Relaxed structures from a DFT study of one He atom in amorphous Ga2O3

They can include metastable forms, forms that only their symmetry keeps from distorting, and reference structures, such as a clean host or a free molecule. Many lattices were held, and may come from another functional. Learned potentials proposed many of the starting structures, and made any amorphous part.

A cell of the film with one added He (42 Ga, 1 He and 63 O atoms), relaxed in r2SCAN+rVV10:
106
Lattice="10.8841 0.0371 -0.0836 0.0385 10.5013 -0.0126 -0.0799 -0.0118 10.5327" pbc="T T T"
O 5.493 2.468 0.015
O 3.311 4.261 0.075
O 9.587 5.046 0.056
O 6.5 5.37 0.24
O 1.937 6.869 0.15
Ga 5.755 0.47 0.325
O 8.675 9.348 0.272
Ga 6.025 7.256 0.748
O 2.198 1.987 0.946
O 5.72 9.257 1.129
Ga 6.2 3.789 1.156
O 0.683 10.353 1.191
Ga 10.383 8.963 1.276
Ga 3.184 7.288 1.422
Ga 8.664 1.678 1.522
O 7.971 3.422 1.581
O 0.701 4.82 1.627
O 7.154 0.728 1.679
Ga 2.482 4.093 1.737
Ga 9.736 4.213 1.779
O 7.668 7.44 1.785
Ga 2.417 0.395 1.935
Ga 7.513 9.377 2.036
O 2.984 9.035 2.092
O 10.215 2.397 2.298
O 4.801 3.921 2.35
O 4.941 7.166 2.446
O 4.23 0.742 2.523
O 0.642 7.884 2.541
O 2.799 5.817 2.643
Ga 4.718 9.293 2.844
O 9.284 9.584 2.758
O 9.655 5.581 3.088
Ga 0.68 6.115 3.072
Ga 8.04 6.51 3.317
Ga 4.336 2.368 3.449
O 2.601 3.186 3.382
Ga 4.747 5.567 3.38
O 1.54 0.401 3.62
O 6.707 5.234 3.593
O 6.371 9.298 3.638
Ga 1.623 8.995 3.829
Ga 0.338 1.821 3.896
O 6.223 2.311 4.028
O 0.514 3.509 4.648
O 3.294 8.712 4.601
Ga 9.637 9.677 4.567
Ga 7.043 3.807 4.756
Ga 2.261 4.343 4.912
O 1.288 6.011 4.851
O 8.065 7.459 4.903
O 10.189 0.91 4.999
O 8.694 3.124 5.115
O 4.139 4.968 5.055
O 0.208 8.604 5.063
O 4.072 1.881 5.271
Ga 6.793 8.812 5.403
Ga 5.785 1.173 5.453
O 8.159 10.105 5.568
Ga 10.088 4.179 5.668
O 5.432 9.995 5.981
Ga 8.717 1.379 6.1
O 9.698 5.928 6.078
Ga 0.302 7.033 6.096
Ga 3.706 9.402 6.217
O 6.727 4.815 6.337
Ga 7.838 6.371 6.566
O 6.951 1.85 6.674
O 2.393 3.758 6.664
Ga 4.885 4.74 6.786
O 6.312 7.531 6.763
Ga 3.308 2.136 6.945
O 2.788 0.328 6.997
O 10.459 3.545 7.336
O 1.06 7.718 7.564
O 4.859 3.069 7.725
He 6.98 9.581 7.689
O 9.255 1.188 7.856
O 3.861 8.725 7.985
O 4.339 5.903 8.096
Ga 1.249 3.584 8.248
O 9.249 9.085 8.262
Ga 6.402 2.276 8.431
O 8.386 6.301 8.41
Ga 5.253 7.555 8.363
O 2.493 2.215 8.675
Ga 0.169 8.701 8.747
Ga 9.529 2.755 8.783
Ga 2.919 10.2 8.752
O 1.331 5.29 8.881
O 7.79 3.413 8.967
Ga 8.525 0.089 9.236
O 1.112 10.231 9.2
O 6.734 0.631 9.283
Ga 3.065 5.84 9.537
Ga 8.482 7.882 9.492
O 6.617 7.859 9.586
Ga 7.882 5.093 9.696
O 0.246 2.886 9.774
O 3.899 0.442 10.099
Ga 3.523 2.401 10.194
O 10.346 7.655 10.197
O 9.379 1.327 10.394
Ga 0.307 5.856 10.373
O 4.265 7.105 10.403
Ga 0.515 1.198 10.473
